Relaxed structures: Na(110) on Sr2TiO4(001) (K2NiF4 structure)

The metal film is strained to fit the substrate, and the learned potential PET-MAD placed it. DFT then relaxed the substrate's upper half and the film's two nearest planes, with the rest of the film rigid.

The interface (36 Na, 64 O, 32 Sr and 16 Ti atoms), relaxed in r2SCAN+rVV10:
148
Lattice="7.7499 7.7499 0 -7.7499 7.7499 0 0 0 32.4849" pbc="T T F"
O 0.001 0.003 5.5
O -3.874 3.878 5.5
O 0.001 3.878 5.5
O 3.876 3.878 5.5
O -3.874 7.753 5.5
O 0.001 7.753 5.5
O 3.876 7.753 5.5
O 0.001 11.628 5.5
Sr 1.934 1.934 5.659
Sr -1.941 5.809 5.659
Sr 1.934 5.809 5.659
Sr 5.809 5.809 5.659
Sr -1.941 9.684 5.659
Sr 1.934 9.684 5.659
Sr 5.809 9.684 5.659
Sr 1.934 13.559 5.659
Ti -0.001 3.873 7.447
Ti 3.874 3.873 7.447
Ti -3.876 7.748 7.447
Ti -0.001 7.748 7.447
Ti 3.874 7.748 7.447
Ti 7.749 7.748 7.447
Ti -0.001 11.623 7.447
Ti 3.874 11.623 7.447
O -0.004 1.936 7.457
O -1.939 3.872 7.456
O 1.936 3.872 7.456
O -3.879 5.811 7.457
O -0.004 5.811 7.457
O 3.871 5.811 7.457
O -5.814 7.747 7.456
O -1.939 7.747 7.456
O 1.936 7.747 7.456
O 5.811 7.747 7.456
O -3.879 9.686 7.457
O -0.004 9.686 7.457
O 3.871 9.686 7.457
O -1.939 11.622 7.456
O 1.936 11.622 7.456
O -0.004 13.561 7.457
Sr -1.938 1.938 9.307
Sr 1.937 1.937 9.307
Sr -5.812 5.813 9.307
Sr -1.938 5.812 9.307
Sr 1.937 5.812 9.307
Sr 5.812 5.812 9.307
Sr -1.938 9.687 9.307
Sr 1.937 9.687 9.307
O 0 0 9.466
O -3.875 3.875 9.466
O 0 3.875 9.466
O 3.875 3.875 9.466
O -3.875 7.75 9.466
O 0 7.75 9.466
O 3.875 7.75 9.466
O 0 11.625 9.466
O 1.931 1.931 11.776
O -5.807 5.81 11.784
O -1.937 5.81 11.779
O 1.94 5.814 11.773
O -1.937 9.686 11.772
O 1.941 9.689 11.779
O 5.81 9.689 11.784
O -1.928 13.57 11.777
Sr -3.874 3.874 11.92
Sr -0.002 3.871 11.918
Sr -7.748 7.749 11.922
Sr -3.877 7.747 11.918
Sr 0.002 7.749 11.914
Sr 3.88 7.752 11.918
Sr -3.873 11.624 11.914
Sr 0.005 11.628 11.917
Ti -1.936 1.935 13.769
O -0.002 1.937 13.78
O -1.937 3.876 13.78
O 1.938 3.874 13.762
Ti -5.809 5.812 13.769
O -3.87 5.812 13.779
Ti -1.936 5.812 13.758
O 0.003 5.812 13.767
Ti 1.941 5.811 13.751
O 3.879 5.812 13.765
O -5.811 7.748 13.782
O 1.94 7.748 13.768
O -1.936 7.75 13.768
O 5.815 7.75 13.783
Ti -5.813 9.686 13.759
O -3.875 9.686 13.765
Ti -1.936 9.687 13.75
O 0.001 9.686 13.767
Ti 1.94 9.685 13.759
O 3.874 9.686 13.781
O -1.934 11.624 13.761
O 1.941 11.622 13.78
Ti -1.932 13.562 13.759
O 0.006 13.562 13.78
Sr -3.872 3.873 15.543
Sr -0.001 3.878 15.536
Sr 0.002 7.748 15.522
Sr 3.877 7.747 15.544
Sr -3.871 7.751 15.541
Sr -3.872 11.624 15.517
Sr 0.007 11.62 15.536
Sr -7.747 7.75 15.564
O 1.94 1.948 15.753
O -5.797 5.804 15.771
O -1.92 5.825 15.767
O 1.945 5.808 15.754
O -1.941 9.692 15.753
O 1.923 9.673 15.767
O 5.803 9.694 15.773
O -1.936 13.549 15.753
Na 1.936 2.021 18.022
Na 2.01 5.757 18.038
Na -2.003 9.736 18.036
Na -1.914 13.472 18.022
Na -5.698 5.752 18.088
Na -1.806 5.905 18.072
Na 1.811 9.592 18.072
Na 5.719 9.751 18.091
Na -7.731 7.754 20.286
Na 4.592 7.358 20.719
Na -4.534 8.123 20.724
Na 0.004 3.369 20.791
Na -3.826 11.611 20.788
Na 0.083 12.113 20.78
Na 1.247 6.622 21.135
Na -1.124 8.824 21.1
Na 2.998 10.233 21.119
Na -2.864 5.28 21.153
Na 1.825 3.324 23.932
Na -0.758 5.907 23.932
Na 3.547 6.768 23.932
Na -3.342 8.491 23.932
Na 0.964 9.352 23.932
Na 5.269 10.213 23.932
Na -1.619 11.935 23.932
Na 2.686 12.796 23.932
Na 0.103 15.379 23.932
Na -0.328 2.893 26.908
Na -2.911 5.477 26.908
Na 1.394 6.338 26.908
Na 5.7 7.199 26.908
Na -5.495 8.06 26.908
Na -1.189 8.921 26.908
Na 3.117 9.782 26.908
Na -3.772 11.504 26.908
Na 0.533 12.365 26.908

The strained film alone (36 Na atoms), relaxed in r2SCAN+rVV10:
36
Lattice="7.7499 7.7499 0 -7.7499 7.7499 0 0 0 32.4849" pbc="T T F"
Na 1.542 1.983 17.814
Na -1.47 13.478 17.818
Na 2.565 5.581 17.971
Na -2.503 9.871 17.973
Na -1.19 6.203 18.242
Na 1.272 9.282 18.248
Na -5.192 5.453 18.343
Na 5.283 10.061 18.336
Na -7.729 7.75 20.285
Na 4.655 7.277 20.714
Na -4.605 8.21 20.756
Na 0.031 3.324 20.886
Na -3.812 11.615 20.897
Na 0.09 12.165 20.882
Na 1.266 6.596 21.112
Na -1.169 8.88 21.112
Na -2.834 5.306 21.177
Na 2.948 10.184 21.176
Na 1.825 3.324 23.932
Na -0.758 5.907 23.932
Na 3.547 6.768 23.932
Na -3.342 8.491 23.932
Na 0.964 9.352 23.932
Na 5.269 10.213 23.932
Na -1.619 11.935 23.932
Na 2.686 12.796 23.932
Na 0.103 15.379 23.932
Na -0.328 2.893 26.908
Na -2.911 5.477 26.908
Na 1.394 6.338 26.908
Na 5.7 7.199 26.908
Na -5.495 8.06 26.908
Na -1.189 8.921 26.908
Na 3.117 9.782 26.908
Na -3.772 11.504 26.908
Na 0.533 12.365 26.908

The substrate's slab alone (64 O, 32 Sr and 16 Ti atoms), relaxed in r2SCAN+rVV10:
112
Lattice="7.7499 7.7499 0 -7.7499 7.7499 0 0 0 32.4849" pbc="T T F"
O 0.001 0.003 5.5
O -3.874 3.878 5.5
O 0.001 3.878 5.5
O 3.876 3.878 5.5
O -3.874 7.753 5.5
O 0.001 7.753 5.5
O 3.876 7.753 5.5
O 0.001 11.628 5.5
Sr 1.934 1.934 5.659
Sr -1.941 5.809 5.659
Sr 1.934 5.809 5.659
Sr 5.809 5.809 5.659
Sr -1.941 9.684 5.659
Sr 1.934 9.684 5.659
Sr 5.809 9.684 5.659
Sr 1.934 13.559 5.659
Ti -0.001 3.873 7.447
Ti 3.874 3.873 7.447
Ti -3.876 7.748 7.447
Ti -0.001 7.748 7.447
Ti 3.874 7.748 7.447
Ti 7.749 7.748 7.447
Ti -0.001 11.623 7.447
Ti 3.874 11.623 7.447
O -0.004 1.936 7.457
O -1.939 3.872 7.456
O 1.936 3.872 7.456
O -3.879 5.811 7.457
O -0.004 5.811 7.457
O 3.871 5.811 7.457
O -5.814 7.747 7.456
O -1.939 7.747 7.456
O 1.936 7.747 7.456
O 5.811 7.747 7.456
O -3.879 9.686 7.457
O -0.004 9.686 7.457
O 3.871 9.686 7.457
O -1.939 11.622 7.456
O 1.936 11.622 7.456
O -0.004 13.561 7.457
Sr -1.938 1.938 9.307
Sr 1.937 1.937 9.307
Sr -5.812 5.813 9.307
Sr -1.938 5.812 9.307
Sr 1.937 5.812 9.307
Sr 5.812 5.812 9.307
Sr -1.938 9.687 9.307
Sr 1.937 9.687 9.307
O 0 0 9.466
O -3.875 3.875 9.466
O 0 3.875 9.466
O 3.875 3.875 9.466
O -3.875 7.75 9.466
O 0 7.75 9.466
O 3.875 7.75 9.466
O 0 11.625 9.466
O -1.938 1.938 11.768
O 1.937 1.938 11.768
O -5.813 5.813 11.768
O -1.938 5.813 11.768
O 1.937 5.813 11.768
O 5.812 5.813 11.768
O -1.938 9.688 11.768
O 1.937 9.688 11.768
Sr 0 0 11.917
Sr -3.875 3.875 11.917
Sr 0 3.875 11.917
Sr 3.875 3.875 11.917
Sr -3.875 7.75 11.917
Sr 0 7.75 11.917
Sr 3.875 7.75 11.917
Sr 0 11.625 11.917
Ti -1.937 1.937 13.778
O 0 1.938 13.768
Ti 1.938 1.937 13.778
O -1.938 3.876 13.768
O 1.937 3.876 13.768
Ti -5.812 5.812 13.778
O -3.875 5.813 13.768
Ti -1.937 5.812 13.778
O 0 5.813 13.768
Ti 1.938 5.812 13.778
O 3.875 5.813 13.768
Ti 5.813 5.812 13.778
O -5.813 7.75 13.768
O -1.938 7.75 13.768
O 1.937 7.75 13.768
O 5.812 7.75 13.768
O -3.875 9.688 13.768
Ti -1.937 9.687 13.778
O 0 9.688 13.768
Ti 1.938 9.687 13.778
O 3.875 9.688 13.768
O -1.938 11.625 13.768
O 1.937 11.625 13.768
O 0 13.562 13.768
Sr 0 -0.001 15.554
Sr -3.875 3.874 15.554
Sr 0 3.874 15.554
Sr 3.875 3.874 15.554
Sr -3.875 7.749 15.554
Sr 0 7.749 15.554
Sr 3.875 7.749 15.554
Sr 0 11.624 15.554
O -1.938 1.939 15.723
O 1.937 1.939 15.723
O -5.813 5.814 15.723
O -1.938 5.814 15.723
O 1.937 5.814 15.723
O 5.812 5.814 15.723
O -1.938 9.689 15.723
O 1.937 9.689 15.723

The strained film alone (36 Na atoms), relaxed in r2SCAN+rVV10:
36
Lattice="7.7499 7.7499 0 -7.7499 7.7499 0 0 0 32.4849" pbc="T T F"
Na -1.741 2.427 18.158
Na 2.564 3.288 18.158
Na -4.325 5.011 18.158
Na -0.019 5.872 18.158
Na 4.286 6.733 18.158
Na -6.908 7.594 18.158
Na -2.603 8.455 18.158
Na 1.703 9.316 18.158
Na -0.88 11.899 18.158
Na 0.41 2.842 20.997
Na -2.173 5.425 20.997
Na 2.133 6.286 20.997
Na 6.438 7.147 20.997
Na -4.756 8.008 20.997
Na -0.451 8.869 20.997
Na 3.855 9.731 20.997
Na -3.034 11.453 20.997
Na 1.271 12.314 20.997
Na -1.742 2.418 23.948
Na 2.563 3.279 23.948
Na -4.325 5.002 23.948
Na -0.02 5.863 23.948
Na 4.286 6.724 23.948
Na -6.909 7.585 23.948
Na -2.603 8.446 23.948
Na 1.702 9.307 23.948
Na -0.881 11.89 23.948
Na 0.411 2.849 26.924
Na -2.173 5.432 26.924
Na 2.133 6.293 26.924
Na 6.438 7.154 26.924
Na -4.756 8.015 26.924
Na -0.45 8.876 26.924
Na 3.855 9.738 26.924
Na -3.034 11.46 26.924
Na 1.272 12.321 26.924
